Relaxed structures: amorphous As24Sb13Ge11.5Se51.5

A learned potential made each cell by melting and quenching, and set its density. DFT then relaxed only the atoms.

A cell of the glass (As19Ge9Sb11Se41), relaxed in r2SCAN-D3:
80
Lattice="13.4465 0 0 0 13.4465 0 0 0 13.4465" pbc="T T T"
Sb 6.535 1.409 0.113
Se 5.612 9.239 0.074
As 3.007 2.83 0.171
Se 12.372 8.54 0.278
As 9.983 0.756 0.712
Se 0.986 11.668 0.688
As 12.277 1.799 0.973
As 5.242 3.581 0.992
Se 10.622 11.908 1.118
Se 8.072 6.487 1.7
Ge 12.696 12.909 1.712
Sb 9.116 8.815 2.21
Se 11.821 5.608 2.339
As 6.553 9.605 2.274
Se 3.205 0.05 2.449
Sb 2.842 9.072 2.393
Se 6.663 11.977 2.372
As 0.407 4.271 2.532
Se 4.029 6.74 2.534
Se 9.626 1.662 2.943
As 5.398 2.388 3.202
Ge 1.973 6.037 3.507
Sb 2.812 2.284 3.827
Ge 4.736 12.23 3.765
Se 0.931 8.129 3.896
Se 12.874 12.853 4.068
Se 6.452 4.31 4.268
Ge 10.617 0.143 4.5
As 11.125 4.848 4.518
Se 3.776 10.232 4.539
Se 13.05 3.374 4.648
Se 8.556 8.548 4.774
As 8.843 12.041 5.309
Se 2.582 4.825 5.58
As 10.194 10.021 5.757
Se 5.44 13.297 5.764
Se 11.998 6.665 5.861
Ge 4.94 4.743 5.975
Sb 3.315 1.139 6.445
Se 10.804 1.533 6.433
Se 5.717 6.922 6.694
Ge 9.374 13.282 7.341
Se 8.786 4.942 7.45
Sb 12.942 12.028 7.534
Se 4.749 3.002 7.617
Sb 2.884 7.243 7.851
Se 7.145 10.401 7.942
Se 13.321 9.498 8.019
As 9.221 9.606 8.127
Sb 10.98 6.146 8.19
As 7.331 6.551 8.496
Se 7.573 0.796 8.552
Se 3.696 9.625 8.671
Se 11.916 3.805 8.796
As 10.637 11.916 8.919
As 0.798 4.304 9.377
Se 1.168 12.635 9.434
Se 0.682 6.697 9.513
Ge 1.596 10.298 9.473
As 6.158 4.755 9.732
As 3.82 5.629 9.826
Se 10.936 0.245 10.529
Ge 8.567 0.621 10.686
As 5.149 0.798 11.341
Se 3.572 2.545 11.286
Sb 5.84 10.73 11.332
Se 4.532 7.373 11.357
Sb 11.105 7.979 11.488
Se 1.614 9.41 11.653
Se 8.132 2.658 11.866
Sb 13.409 4.309 11.934
Se 10.161 5.612 11.94
Se 3.895 12.328 12.044
As 6 5.609 12.071
Se 8.724 8.908 12.132
Se 7.955 12.21 12.061
Se 13.436 1.725 12.31
As 13.095 10.499 12.499
Ge 8.15 6.683 12.753
Se 2.111 5.045 13.265

A cell of the glass (As20Ge9Sb10Se42), relaxed in r2SCAN-D3:
81
Lattice="13.495 0 0 0 13.495 0 0 0 13.495" pbc="T T T"
As 4.279 6.473 0.14
Sb 3.909 3.762 0.16
Ge 10.24 9.098 0.432
Se 11.165 3.357 0.481
Se 7.549 3.635 0.907
Se 7.982 8.521 0.967
Se 0.562 9.583 1.139
As 2.932 10.052 1.46
Se 12.851 13.068 1.862
As 7.718 12.63 2.079
Ge 1.687 13.467 2.05
Sb 10.287 5.17 2.221
Se 6.118 6.189 2.447
Se 5.81 0.539 2.588
As 3.727 6.384 2.562
Se 12.911 5.265 2.672
As 11.048 8.464 2.742
Ge 7.441 2.265 2.865
Se 9.271 0.725 3.05
Se 2.976 11.797 3.136
Sb 12.607 1.813 3.226
Se 3.568 8.693 3.348
Se 1.736 1.874 3.419
As 13.271 9.333 3.373
Sb 7.566 9.186 3.468
As 0.755 7.025 3.592
Se 9.911 10.31 3.75
Se 10.025 3.889 4.505
Se 4.747 2.689 4.729
Ge 6.761 5.647 4.666
As 7.692 3.39 5.025
Se 8.455 7.264 5.032
Sb 11.675 13.277 5.086
As 0.598 12.382 5.637
Se 4.936 6.327 6.052
Ge 0.785 6.566 6.072
Ge 3.866 4.246 6.196
Se 1.516 4.271 6.196
As 7.117 11.578 6.371
Se 7.131 0.461 6.639
Ge 4.651 0.854 6.591
Se 1.433 0.537 7.14
Se 13.029 10.796 7.136
Se 11.003 0.944 7.314
As 11.801 4.088 7.318
Se 12.27 6.482 7.341
Se 2.251 8.054 7.263
As 5.02 10.967 7.5
Se 9.908 9.317 7.895
As 8.949 11.501 8.047
Se 4.764 3.09 8.135
Se 9.619 4.535 8.212
Se 5.688 8.78 8.172
Ge 13.044 1.034 8.505
Sb 8.023 7.637 8.528
As 0.95 11.169 9.028
Se 4.659 12.444 9.331
Se 13.014 3.283 9.357
As 1.508 7.425 9.456
As 3.198 3.679 10.013
Sb 6.862 0.239 10.057
Se 2.466 1.413 10.199
Se 0.051 9.269 10.217
As 7.875 11.227 10.23
Se 13.135 12.859 10.275
Se 3.559 8.012 10.584
Sb 10.284 4.613 10.752
Sb 10.534 10.76 10.871
Se 9.382 2.2 11.012
As 8.015 7.913 11.228
Se 5.153 3.663 11.366
Se 7.94 5.506 11.448
As 10.432 8.181 11.612
Sb 0.836 1.628 12.227
Se 6.084 0.289 12.572
Se 2.39 7.575 12.63
Se 1.529 4.106 12.744
As 8.289 13.232 13.226
Se 2.651 0.205 13.415
Ge 9.159 2.118 13.382
Se 10.759 11.355 13.44

A cell of the glass (As19Ge9Sb11Se41), relaxed in r2SCAN-D3:
80
Lattice="13.4465 0 0 0 13.4465 0 0 0 13.4465" pbc="T T T"
Se 3.087 2.986 0.043
Ge 4.965 1.424 0.612
Ge 1.394 1.484 0.853
Sb 12.948 8.933 1.006
As 5.113 7.815 1.068
Se 5.719 10.133 1.149
Se 8.069 12.774 1.352
Se 6.726 4.624 1.688
As 8.085 10.424 1.76
Se 3.147 0.239 2.048
Se 13.062 1.868 2.127
As 2.792 5.752 2.442
Sb 2.668 11.088 2.391
Se 9.793 2.428 2.667
Se 11.241 7.979 2.692
As 6.581 6.756 2.791
Se 1.617 7.816 2.956
Ge 7.864 3.487 3.481
Se 0.332 11.452 3.456
Sb 8.722 0.251 3.727
As 1.704 4.011 3.822
Se 12.894 4.778 3.77
Ge 13.018 7.12 4.032
As 4.488 6.504 4.147
Se 6.572 1.631 4.224
As 5.534 9.544 4.663
Se 3.99 11.402 4.664
As 7.445 11.141 4.958
Se 8.3 5.134 5.141
Se 4.829 4.489 5.393
Se 9.334 9.741 5.35
Sb 1.188 12.842 5.513
Se 12.445 0.824 5.616
As 1.481 9.305 6.012
As 2.534 4.529 6.127
Se 12.92 8.003 6.238
Se 2.699 2.127 6.529
Sb 10.186 3.907 6.537
As 3.219 7.678 6.744
As 5.094 9.306 7.067
Se 7.186 11.889 7.225
Se 6.811 7.643 7.537
Sb 9.739 11.313 7.457
Se 8.903 1.913 7.595
As 0.741 11.082 7.591
As 12.457 1.79 7.795
Se 0.16 5.084 8.316
Se 9.797 5.714 8.39
As 1.415 1.536 8.458
Se 2.907 11.388 8.579
Se 5.285 1.305 8.841
Sb 7.052 3.246 8.839
Se 3.354 6.876 9.027
Se 12.028 13.285 9.189
Se 9.966 9.606 9.374
Ge 5.628 7.383 9.557
Se 0.16 8.486 9.637
Sb 1.777 3.788 9.847
Ge 11.742 5.415 9.762
Se 8.203 12.392 10.336
Ge 6.551 0.596 10.719
Ge 11.683 10.871 10.793
Sb 2.569 13.031 10.765
Sb 2.336 9.078 10.921
Se 11.353 3.441 11.047
Se 5.928 9.253 11.042
Se 6.099 5.647 11.094
As 11.932 7.565 11.066
Sb 10.415 13.439 11.224
Se 7.593 2.613 11.347
As 0.127 3.305 11.972
Se 0.323 0.848 12.152
Se 5.049 12.988 12.259
Se 1.535 11.229 12.376
Ge 6.549 7.485 12.541
Se 2.039 7.032 12.567
As 8.802 9.925 12.887
As 13.185 6.68 13.022
Se 8.844 7.54 13.19
Se 11.072 10.555 13.386

A cell of the glass (As20Ge10Sb10Se42), relaxed in r2SCAN-D3:
82
Lattice="13.5432 0 0 0 13.5432 0 0 0 13.5432" pbc="T T T"
Sb 13.237 7.946 0.162
Se 4.989 12.236 0.689
Sb 5.916 9.74 0.807
Se 9.099 13.024 1.161
Se 11.218 5.828 1.301
Se 6.795 2.319 1.359
Se 1.648 0.089 1.502
As 2.406 4.54 1.52
As 11.094 0.687 1.715
Sb 8.943 3.929 1.654
Se 4.175 8.416 2.108
Se 1.321 6.686 2.162
Se 0.618 3.309 2.626
As 3.513 12.467 2.558
Ge 12.904 5.344 2.781
Se 11.968 12.363 2.908
Se 4.207 4.484 3.191
As 10.774 9.067 3.243
As 10.663 2.53 3.306
As 4.6 1.03 3.416
Sb 6.145 7.14 3.599
Se 1.228 10.387 3.694
As 13.132 8.637 3.876
Se 6.45 13.326 4.328
Sb 10.181 11.385 4.541
Se 6.912 9.45 4.597
Se 8.492 5.878 4.778
Ge 10.353 7.22 4.891
Se 12.244 5.648 5.028
As 4.684 10.346 5.001
Se 9.225 1.8 5.083
As 0.676 12.317 5.085
Sb 2.865 3.991 5.34
Se 3.241 1.385 5.383
As 5.287 6.94 6.207
As 12.314 11.302 6.202
Ge 12.827 8.917 6.285
As 5.406 12.372 6.269
Se 12.925 1.927 6.438
Se 4.933 4.692 6.849
Ge 10.626 2.382 6.936
Se 10.656 8.247 7.069
Sb 3.827 8.962 7.219
As 7.588 11.579 7.156
As 7.503 7.719 7.418
Se 1.708 11.849 7.355
Ge 1.269 8.035 7.474
Se 9.936 4.524 7.706
Se 0.77 5.751 8.014
Se 6.751 1.687 8.056
Se 6.662 9.765 8.412
As 13.086 11.936 8.442
Se 10.477 0.766 8.704
As 12.914 0.947 8.68
Se 2.767 2.31 8.887
Sb 7.483 13.089 9.408
Ge 4.901 1.452 9.498
Se 7.311 6.64 9.605
Se 1.29 8.869 9.73
Ge 10.734 4.473 9.974
Se 4.941 12.675 9.969
Ge 1.193 6.54 10.224
Se 12.686 3.323 10.348
Se 11.265 6.701 10.719
Se 8.637 10.258 10.947
Ge 3.078 3.531 10.964
Se 3.379 5.848 10.959
Se 8.795 3.76 11.231
Ge 7.343 8.304 11.358
Se 5.238 2.707 11.496
Se 0.659 12.653 11.458
As 13.14 5.794 11.912
Se 5.148 8.951 11.971
Se 11.951 9.907 11.967
Se 1.473 2.752 12.524
Sb 2.606 0.406 12.668
As 9.924 2.629 13.005
As 7.966 1.08 13.25
Se 8.555 7.484 13.25
Se 1.749 9.563 13.254
Sb 9.651 9.907 13.337
As 0.045 11.243 13.316

A cell of the glass (As19Ge9Sb11Se42), relaxed in r2SCAN-D3:
81
Lattice="13.5062 0 0 0 13.5062 0 0 0 13.5062" pbc="T T T"
Sb 3.462 9.208 0.417
Se 7.123 4.288 0.461
Se 0.283 6.97 0.672
As 7.809 0.508 0.924
As 4.05 1.682 0.904
As 0.299 1.108 1.178
Se 3.804 5.521 1.377
Ge 6.311 2.341 1.612
Se 9.716 7.59 1.733
Se 6.228 12.311 1.731
As 1.96 12.776 1.822
As 7.882 9.234 1.898
Se 9.426 11.06 1.898
As 11.224 9.44 2.171
Se 11.775 0.473 2.356
Se 0.717 3.022 2.643
Se 0.716 11 2.904
Se 10.258 4.027 3.224
Ge 12.061 2.517 3.518
As 3.332 13.192 3.834
As 6.91 2.83 3.997
Se 12.937 7.078 4.078
Se 7.433 9.356 4.273
Se 6.881 0.534 4.633
Sb 6.533 6.917 4.626
Se 4.085 7.749 4.608
Sb 10.894 8.604 4.72
Se 4.829 3.647 5.013
As 1.683 11.667 5.005
Sb 2.175 1.643 5.243
As 10.729 4.711 5.52
Se 10.084 12.908 5.594
Se 0.226 13.471 5.66
Se 1.671 5.004 5.826
Se 12.064 2.726 5.89
Se 12.453 10.145 6.163
As 13.394 6.507 6.358
As 8.263 0.525 6.629
As 3.342 6.634 6.61
Se 1.52 8.302 6.771
Se 8.851 4.039 6.957
Se 6.517 7.144 7.202
Sb 5.454 2.622 7.394
Se 6.891 12.183 7.512
Se 3.483 0.824 7.552
Sb 8.44 10.161 7.683
Sb 10.977 11.665 7.683
Ge 8.43 6.079 8.117
Se 10.411 7.382 8.396
Ge 2.089 2.732 8.728
Se 2.003 11.286 8.735
Se 4.265 4.267 8.869
Sb 13.298 0.464 9.087
Sb 1.287 8.879 9.524
Se 12.245 2.85 9.617
Se 9.497 0.317 9.75
Se 3.616 7.811 9.77
Se 7.473 5.601 10.249
Sb 5.116 9.866 10.162
Se 8.637 10.321 10.329
Se 0.362 5.837 10.399
As 9.92 2.597 10.504
Ge 9.855 8.315 10.549
As 3.214 11.717 10.779
Se 6.033 1.83 10.968
Se 2.165 2.206 11.213
Se 13.02 12.919 11.46
Ge 0.022 3.664 11.692
Se 11.814 8.969 11.66
As 8.723 6.667 11.982
Sb 10.508 12.896 11.966
Ge 12.592 6.774 12.17
Se 1.831 10.32 12.176
As 6.741 13.451 12.232
Ge 4.296 2.902 12.28
Se 10.686 5.313 12.463
Se 5.718 9.327 12.59
Se 10.275 1.931 12.765
As 5.136 5.182 12.954
Ge 2.519 6.755 13.072
As 4.684 12.953 13.49

A cell of the glass (As20Ge10Sb10Se42), relaxed in r2SCAN-D3:
82
Lattice="13.5432 0 0 0 13.5432 0 0 0 13.5432" pbc="T T T"
Ge 7.269 5.045 0.148
Se 10.282 12.382 0.111
As 6.094 9.095 0.171
Se 0.53 0.122 0.297
Se 2.226 3.162 0.599
Se 11.544 3.158 0.572
As 3.027 11.313 0.729
Se 8.852 6.66 0.779
Ge 7.139 13.462 1.296
Se 4.785 0.808 1.439
As 4.063 9.221 1.614
Sb 12.159 11.567 1.696
As 2.073 5.25 1.79
Se 12.269 6.552 1.906
Se 6.729 4.083 2.237
As 0.371 1.115 2.545
Se 6.999 11.372 2.734
Se 10.616 9.695 2.839
As 13.476 4.703 2.886
Se 11.745 0.13 3.185
Sb 7.938 6.171 3.182
As 3.594 4.188 3.434
Se 1.021 9.254 3.415
Sb 4.215 12.781 3.354
Ge 12.403 8.269 3.482
Se 8.025 1.192 3.786
Se 9.844 4.638 3.944
Se 1.641 13.26 3.997
Se 4.144 6.345 4.374
Sb 8.586 12.31 4.572
Ge 5.953 0.679 5.006
Se 2.035 3.24 4.974
As 0.446 5.006 5.288
Ge 2.191 6.681 5.684
Se 12.067 7.49 5.743
Ge 10.361 5.777 5.915
Se 4.029 9.872 5.903
As 11.897 2.147 6.019
Sb 1.516 9.262 6.039
Se 5.397 2.714 6.231
As 12.33 12.213 6.348
Se 6.865 12.598 6.513
Se 8.444 6.879 6.83
Se 10.627 0.302 6.928
As 10.5 3.798 7.32
Se 0.216 2.077 7.578
Se 3.033 5.701 7.718
Se 11.585 10.393 7.694
Se 2.657 12.78 7.833
Se 6.923 2.689 8.016
Ge 0.339 13.272 7.989
As 4.541 8.908 8.115
Sb 3.369 1.631 8.637
Ge 7.992 9.866 8.656
As 12.146 4.375 8.991
As 8.547 6.044 9.126
Se 2.308 9.108 9.146
Se 5.667 10.772 9.113
As 1.504 6.734 9.182
As 10.979 6.497 9.477
As 5.822 1.157 9.555
Ge 11.479 11.26 9.887
Se 13.159 12.869 10.247
Se 11.094 2.646 10.32
Se 7.754 7.979 10.297
Se 9.087 11.71 10.345
Sb 4.77 5.098 10.619
Se 2.24 5.462 11.08
Se 2.888 1.314 11.215
Se 11.821 9.521 11.42
As 4.954 2.479 11.521
Sb 4.392 8.799 11.669
Se 11.187 6.232 11.824
Se 8.122 3.591 12.046
As 4.054 11.469 12.035
Ge 10.49 3.978 12.173
Sb 9.492 10.195 12.477
Sb 0.155 2.457 12.699
Se 6.321 11.409 12.914
Se 5.099 5.811 13.112
Se 1.186 10.105 13.269
As 2.526 8.104 13.502
